Relaxed structures from a DFT study of TaHCp adsorbed on Si-terminated TaSi2(10-12)

They can include metastable forms and reference structures, such as a clean host or a free molecule. Learned potentials proposed many of the starting structures, and made any amorphous part.

A slab (C5H6Si60Ta28), relaxed in rev-vdW-DF2 with the first 45 atoms held:
99
Lattice="14.3049 0 0 -4.6427 10.6756 0 0 0 25" pbc="T T F"
Si 10.787 1.638 6
Si 6.519 2.264 6.038
Si -0.298 5.197 6
Si 9.74 5.822 6.038
Si 2.923 8.755 6
Si -1.344 9.381 6.038
Si 13.721 0.529 6.488
Si 2.636 4.087 6.488
Si 5.857 7.646 6.488
Ta 8.317 0.564 6.88
Si 4.068 1.101 6.86
Ta 11.538 4.123 6.88
Si 7.289 4.66 6.86
Ta 0.454 7.681 6.88
Si 10.509 8.218 6.86
Ta 0.257 3.004 7.31
Ta 3.478 6.563 7.31
Ta 6.698 10.121 7.31
Ta 1.67 0.107 7.74
Ta 4.891 3.665 7.74
Ta 8.112 7.224 7.74
Si 9.069 3.049 7.759
Si -2.015 6.607 7.759
Si 1.205 10.166 7.759
Si 12.182 1.921 8.132
Si 1.098 5.48 8.132
Si 4.319 9.038 8.132
Si 6.761 2.045 8.581
Si 2.493 2.671 8.62
Si 9.981 5.604 8.581
Si 5.714 6.229 8.62
Si -1.103 9.162 8.581
Si 8.935 9.788 8.62
Si 9.695 0.936 9.069
Si -1.389 4.494 9.069
Si 1.831 8.053 9.069
Si 0.042 1.508 9.442
Si 3.263 5.067 9.442
Si 6.483 8.625 9.442
Ta 4.291 0.971 9.461
Ta 7.512 4.53 9.461
Ta 10.733 8.088 9.461
Ta 10.536 3.411 9.891
Ta -0.548 6.97 9.891
Ta 2.672 10.528 9.891
Ta 11.95 0.504 10.319
Si 5.037 3.435 10.303
Ta 0.86 4.07 10.308
Si 8.265 7.004 10.309
Ta 4.078 7.639 10.314
Si -2.811 10.553 10.302
Si 8.161 2.315 10.712
Si 11.4 5.896 10.698
Si 0.31 9.446 10.697
Si 12.791 3.067 11.131
Si 5.922 6.025 11.232
Si 1.692 6.635 11.171
Si 9.149 9.566 11.239
Si 4.921 10.203 11.17
Si 2.7 2.45 11.255
Si 5.652 1.355 11.719
Si 8.877 4.919 11.711
Si -2.218 8.478 11.711
Ta 0.298 1.379 11.995
Si 10.342 1.892 12.042
Ta 3.497 4.956 12.037
Ta 6.744 8.544 12.033
Si -0.7 5.5 12.208
Si 2.526 9.042 12.196
Ta 3.326 0.226 12.38
Ta 6.515 3.805 12.386
Ta 9.759 7.347 12.387
Ta 0.039 8.035 12.845
Ta 7.927 0.892 12.865
Si 1.09 3.895 12.937
Ta 11.141 4.449 12.852
Si 12.167 0.359 13.018
Si 4.368 7.321 12.956
Si 4.152 2.656 13.241
Si 7.34 6.251 13.234
Si -3.737 9.79 13.226
Si 13.045 2.706 13.518
Si 1.725 6.28 13.586
Si -2.235 6.901 13.625
Si 4.834 9.657 13.55
Si 0.996 10.423 13.628
Si 8.636 3.301 13.678
Ta 10.75 2.237 14.637
H 11.086 4.061 14.768
H 7.033 10.297 16.104
C 11.271 0.602 16.346
H 9.054 0.251 16.371
C 9.891 0.931 16.498
C 12.035 1.779 16.612
H 13.12 1.843 16.622
C 9.797 2.309 16.84
C 11.123 2.832 16.919
H 8.879 2.857 17.036
H 11.393 3.854 17.172

A slab (C5H6Si60Ta28), relaxed in rev-vdW-DF2 with the first 45 atoms held:
99
Lattice="14.3049 0 0 -4.6427 10.6756 0 0 0 25" pbc="T T F"
Si 10.787 1.638 6
Si 6.519 2.264 6.038
Si -0.298 5.197 6
Si 9.74 5.822 6.038
Si 2.923 8.755 6
Si -1.344 9.381 6.038
Si 13.721 0.529 6.488
Si 2.636 4.087 6.488
Si 5.857 7.646 6.488
Ta 8.317 0.564 6.88
Si 4.068 1.101 6.86
Ta 11.538 4.123 6.88
Si 7.289 4.66 6.86
Ta 0.454 7.681 6.88
Si 10.509 8.218 6.86
Ta 0.257 3.004 7.31
Ta 3.478 6.563 7.31
Ta 6.698 10.121 7.31
Ta 1.67 0.107 7.74
Ta 4.891 3.665 7.74
Ta 8.112 7.224 7.74
Si 9.069 3.049 7.759
Si -2.015 6.607 7.759
Si 1.205 10.166 7.759
Si 12.182 1.921 8.132
Si 1.098 5.48 8.132
Si 4.319 9.038 8.132
Si 6.761 2.045 8.581
Si 2.493 2.671 8.62
Si 9.981 5.604 8.581
Si 5.714 6.229 8.62
Si -1.103 9.162 8.581
Si 8.935 9.788 8.62
Si 9.695 0.936 9.069
Si -1.389 4.494 9.069
Si 1.831 8.053 9.069
Si 0.042 1.508 9.442
Si 3.263 5.067 9.442
Si 6.483 8.625 9.442
Ta 4.291 0.971 9.461
Ta 7.512 4.53 9.461
Ta 10.733 8.088 9.461
Ta 10.536 3.411 9.891
Ta -0.548 6.97 9.891
Ta 2.672 10.528 9.891
Ta 11.934 0.51 10.29
Si 5.058 3.456 10.329
Ta 0.86 4.069 10.32
Si 8.266 7.008 10.308
Ta 4.084 7.624 10.298
Si -2.835 10.553 10.292
Si 8.195 2.307 10.689
Si 11.395 5.885 10.687
Si 0.326 9.431 10.693
Si 2.769 2.467 11.082
Si 12.777 3.052 11.155
Si 1.705 6.61 11.185
Si 4.907 10.197 11.178
Si 5.928 6.039 11.251
Si 9.134 9.591 11.27
Si 5.649 1.377 11.651
Si 8.9 4.927 11.691
Si -2.219 8.469 11.714
Ta 6.724 8.535 12.037
Ta 0.338 1.413 12.059
Ta 3.504 4.895 12.066
Si 10.389 1.905 12.2
Si -0.769 5.535 12.157
Si 2.535 9.059 12.22
Ta 3.299 0.196 12.354
Ta 6.613 3.805 12.367
Ta 9.767 7.352 12.368
Ta 11.14 4.472 12.827
Ta 0.055 8.019 12.82
Si 12.248 0.315 12.933
Ta 7.891 0.948 12.858
Si 4.337 7.382 12.935
Si 0.964 3.946 12.995
Si 7.41 6.231 13.223
Si -3.721 9.74 13.263
H 5.01 4.002 13.432
Si 2.701 2.436 13.466
Si 12.876 2.759 13.579
Si 8.916 3.33 13.621
Si 1.715 6.248 13.617
Si -2.216 6.889 13.646
Si 4.888 9.797 13.589
Si 0.895 10.362 13.656
Ta 5.081 2.184 14.209
H 6.785 4.159 15.876
H 4.111 4.505 16.016
C 6.052 3.38 16.057
C 4.641 3.562 16.134
H 7.305 1.53 16.243
C 6.323 1.995 16.242
C 4.043 2.294 16.402
C 5.078 1.325 16.464
H 2.983 2.104 16.548
H 4.947 0.264 16.662

A slab (C5H6Si60Ta28), relaxed in rev-vdW-DF2 with the first 45 atoms held:
99
Lattice="14.3049 0 0 -4.6427 10.6756 0 0 0 25" pbc="T T F"
Si 10.787 1.638 6
Si 6.519 2.264 6.038
Si -0.298 5.197 6
Si 9.74 5.822 6.038
Si 2.923 8.755 6
Si -1.344 9.381 6.038
Si 13.721 0.529 6.488
Si 2.636 4.087 6.488
Si 5.857 7.646 6.488
Ta 8.317 0.564 6.88
Si 4.068 1.101 6.86
Ta 11.538 4.123 6.88
Si 7.289 4.66 6.86
Ta 0.454 7.681 6.88
Si 10.509 8.218 6.86
Ta 0.257 3.004 7.31
Ta 3.478 6.563 7.31
Ta 6.698 10.121 7.31
Ta 1.67 0.107 7.74
Ta 4.891 3.665 7.74
Ta 8.112 7.224 7.74
Si 9.069 3.049 7.759
Si -2.015 6.607 7.759
Si 1.205 10.166 7.759
Si 12.182 1.921 8.132
Si 1.098 5.48 8.132
Si 4.319 9.038 8.132
Si 6.761 2.045 8.581
Si 2.493 2.671 8.62
Si 9.981 5.604 8.581
Si 5.714 6.229 8.62
Si -1.103 9.162 8.581
Si 8.935 9.788 8.62
Si 9.695 0.936 9.069
Si -1.389 4.494 9.069
Si 1.831 8.053 9.069
Si 0.042 1.508 9.442
Si 3.263 5.067 9.442
Si 6.483 8.625 9.442
Ta 4.291 0.971 9.461
Ta 7.512 4.53 9.461
Ta 10.733 8.088 9.461
Ta 10.536 3.411 9.891
Ta -0.548 6.97 9.891
Ta 2.672 10.528 9.891
Ta 11.937 0.504 10.284
Si 5.061 3.444 10.312
Ta 0.869 4.061 10.35
Si 8.273 7.001 10.318
Ta 4.086 7.622 10.299
Si -2.828 10.56 10.325
Si 8.17 2.326 10.699
Si 11.402 5.886 10.709
Si 0.314 9.441 10.7
Si 2.742 2.444 11.187
Si 12.774 3.107 11.189
Si 5.949 6.024 11.249
Si 1.687 6.637 11.181
Si 4.913 10.19 11.161
Si 9.153 9.59 11.268
Si 8.866 4.923 11.725
Si -2.226 8.486 11.747
Si 5.612 1.372 11.791
Ta 0.256 1.39 12.009
Ta 3.542 4.998 11.989
Ta 6.735 8.526 12.025
Si 10.384 1.925 12.173
Si -0.678 5.455 12.214
Si 2.554 9.022 12.178
Ta 3.337 0.211 12.412
Ta 6.532 3.792 12.409
Ta 9.76 7.354 12.408
Ta 7.91 0.909 12.835
Ta 11.137 4.459 12.85
Ta 0.064 8 12.833
Si 12.165 0.261 12.911
Si 4.35 7.376 12.944
Si 1.335 3.759 13.035
Si 3.947 2.762 13.31
Si 7.364 6.224 13.253
Si -3.814 9.813 13.361
Si 12.734 2.557 13.584
Si 8.862 3.302 13.611
Si 1.668 6.142 13.583
Si -2.2 6.839 13.625
Si 4.89 9.745 13.558
Si 1.068 10.333 13.616
H 3.066 0.15 14.313
Ta 1.769 1.474 14.404
H 0.842 3.942 16.128
H -0.721 1.737 16.26
C 0.365 1.755 16.332
C 1.19 2.922 16.265
C 2.541 2.515 16.458
H 3.407 3.17 16.48
C 1.208 0.626 16.56
C 2.552 1.099 16.637
H -3.761 10.273 16.686
H 3.434 0.485 16.798

A slab (C5H6Si60Ta28), relaxed in rev-vdW-DF2 with the first 45 atoms held:
99
Lattice="14.3049 0 0 -4.6427 10.6756 0 0 0 25" pbc="T T F"
Si 10.787 1.638 6
Si 6.519 2.264 6.038
Si -0.298 5.197 6
Si 9.74 5.822 6.038
Si 2.923 8.755 6
Si -1.344 9.381 6.038
Si 13.721 0.529 6.488
Si 2.636 4.087 6.488
Si 5.857 7.646 6.488
Ta 8.317 0.564 6.88
Si 4.068 1.101 6.86
Ta 11.538 4.123 6.88
Si 7.289 4.66 6.86
Ta 0.454 7.681 6.88
Si 10.509 8.218 6.86
Ta 0.257 3.004 7.31
Ta 3.478 6.563 7.31
Ta 6.698 10.121 7.31
Ta 1.67 0.107 7.74
Ta 4.891 3.665 7.74
Ta 8.112 7.224 7.74
Si 9.069 3.049 7.759
Si -2.015 6.607 7.759
Si 1.205 10.166 7.759
Si 12.182 1.921 8.132
Si 1.098 5.48 8.132
Si 4.319 9.038 8.132
Si 6.761 2.045 8.581
Si 2.493 2.671 8.62
Si 9.981 5.604 8.581
Si 5.714 6.229 8.62
Si -1.103 9.162 8.581
Si 8.935 9.788 8.62
Si 9.695 0.936 9.069
Si -1.389 4.494 9.069
Si 1.831 8.053 9.069
Si 0.042 1.508 9.442
Si 3.263 5.067 9.442
Si 6.483 8.625 9.442
Ta 4.291 0.971 9.461
Ta 7.512 4.53 9.461
Ta 10.733 8.088 9.461
Ta 10.536 3.411 9.891
Ta -0.548 6.97 9.891
Ta 2.672 10.528 9.891
Ta 11.945 0.525 10.315
Si 5.055 3.441 10.303
Ta 0.865 4.086 10.322
Si 8.266 6.999 10.312
Ta 4.09 7.617 10.311
Si -2.821 10.556 10.309
Si 8.188 2.322 10.707
Si 11.402 5.882 10.702
Si 0.307 9.433 10.703
Si 12.779 3.092 11.182
Si 5.94 6.005 11.231
Si 1.692 6.624 11.152
Si 4.914 10.192 11.159
Si 2.701 2.457 11.262
Si 9.135 9.574 11.254
Si 5.672 1.363 11.678
Si 8.867 4.917 11.721
Si -2.208 8.475 11.707
Ta 0.288 1.413 12.033
Ta 3.541 4.962 12.003
Ta 6.703 8.518 12.039
Si 2.494 9.023 12.016
Si 10.397 1.934 12.215
Si -0.687 5.491 12.241
Ta 3.326 0.234 12.396
Ta 6.545 3.785 12.389
Ta 9.771 7.348 12.385
Ta 11.127 4.481 12.85
Ta 7.905 0.895 12.857
Ta 0.074 8.071 12.896
Si 12.232 0.279 12.951
Si 1.122 3.875 12.96
Si 4.318 7.405 13.003
Si 4.187 2.666 13.222
Si 7.345 6.235 13.234
Si -3.721 9.789 13.241
Si 1.915 6.281 13.539
Si 12.748 2.651 13.592
Si 8.857 3.308 13.63
Si -2.228 6.885 13.622
Si 4.961 9.822 13.566
Si 0.902 10.602 13.698
Ta 2.488 8.693 14.621
H 0.663 8.324 14.718
H 4.961 7.568 16.186
C 3.983 7.997 16.391
H 2.662 6.187 16.498
C 2.765 7.268 16.543
C 3.696 9.378 16.605
H 4.414 10.192 16.575
C 1.728 8.202 16.84
C 2.303 9.51 16.868
H 0.686 7.959 17.029
H 1.776 10.436 17.081

A slab (C5H6Si60Ta28), relaxed in rev-vdW-DF2 with the first 45 atoms held:
99
Lattice="14.3049 0 0 -4.6427 10.6756 0 0 0 25" pbc="T T F"
Si 10.787 1.638 6
Si 6.519 2.264 6.038
Si -0.298 5.197 6
Si 9.74 5.822 6.038
Si 2.923 8.755 6
Si -1.344 9.381 6.038
Si 13.721 0.529 6.488
Si 2.636 4.087 6.488
Si 5.857 7.646 6.488
Ta 8.317 0.564 6.88
Si 4.068 1.101 6.86
Ta 11.538 4.123 6.88
Si 7.289 4.66 6.86
Ta 0.454 7.681 6.88
Si 10.509 8.218 6.86
Ta 0.257 3.004 7.31
Ta 3.478 6.563 7.31
Ta 6.698 10.121 7.31
Ta 1.67 0.107 7.74
Ta 4.891 3.665 7.74
Ta 8.112 7.224 7.74
Si 9.069 3.049 7.759
Si -2.015 6.607 7.759
Si 1.205 10.166 7.759
Si 12.182 1.921 8.132
Si 1.098 5.48 8.132
Si 4.319 9.038 8.132
Si 6.761 2.045 8.581
Si 2.493 2.671 8.62
Si 9.981 5.604 8.581
Si 5.714 6.229 8.62
Si -1.103 9.162 8.581
Si 8.935 9.788 8.62
Si 9.695 0.936 9.069
Si -1.389 4.494 9.069
Si 1.831 8.053 9.069
Si 0.042 1.508 9.442
Si 3.263 5.067 9.442
Si 6.483 8.625 9.442
Ta 4.291 0.971 9.461
Ta 7.512 4.53 9.461
Ta 10.733 8.088 9.461
Ta 10.536 3.411 9.891
Ta -0.548 6.97 9.891
Ta 2.672 10.528 9.891
Ta 11.934 0.51 10.29
Si 5.058 3.456 10.329
Ta 0.86 4.069 10.32
Si 8.266 7.008 10.308
Ta 4.084 7.624 10.298
Si -2.835 10.553 10.292
Si 8.195 2.307 10.689
Si 11.395 5.885 10.687
Si 0.326 9.431 10.693
Si 2.769 2.467 11.082
Si 12.777 3.052 11.155
Si 1.705 6.61 11.185
Si 4.907 10.197 11.178
Si 5.927 6.039 11.251
Si 9.133 9.591 11.27
Si 5.649 1.377 11.651
Si 8.9 4.927 11.69
Si -2.219 8.469 11.714
Ta 6.724 8.535 12.037
Ta 0.338 1.414 12.059
Ta 3.505 4.895 12.066
Si 10.389 1.905 12.201
Si -0.768 5.535 12.157
Si 2.535 9.059 12.221
Ta 3.299 0.196 12.354
Ta 6.613 3.805 12.367
Ta 9.767 7.352 12.368
Ta 11.14 4.472 12.827
Ta 0.055 8.018 12.82
Si 12.248 0.316 12.932
Ta 7.891 0.949 12.858
Si 4.337 7.383 12.935
Si 0.964 3.947 12.995
Si 7.411 6.231 13.222
Si -3.72 9.74 13.263
H 5.01 4.001 13.431
Si 2.701 2.435 13.466
Si 12.877 2.761 13.579
Si 8.916 3.331 13.621
Si 1.716 6.249 13.617
Si -2.216 6.889 13.646
Si 4.891 9.8 13.589
Si 0.895 10.362 13.656
Ta 5.081 2.184 14.209
H 6.72 4.217 15.867
H 4.034 4.458 16.03
C 6.018 3.41 16.053
C 4.602 3.537 16.14
H 7.344 1.61 16.226
C 6.345 2.037 16.233
C 4.056 2.245 16.409
C 5.129 1.318 16.464
H 3.005 2.013 16.559
H 5.042 0.253 16.663
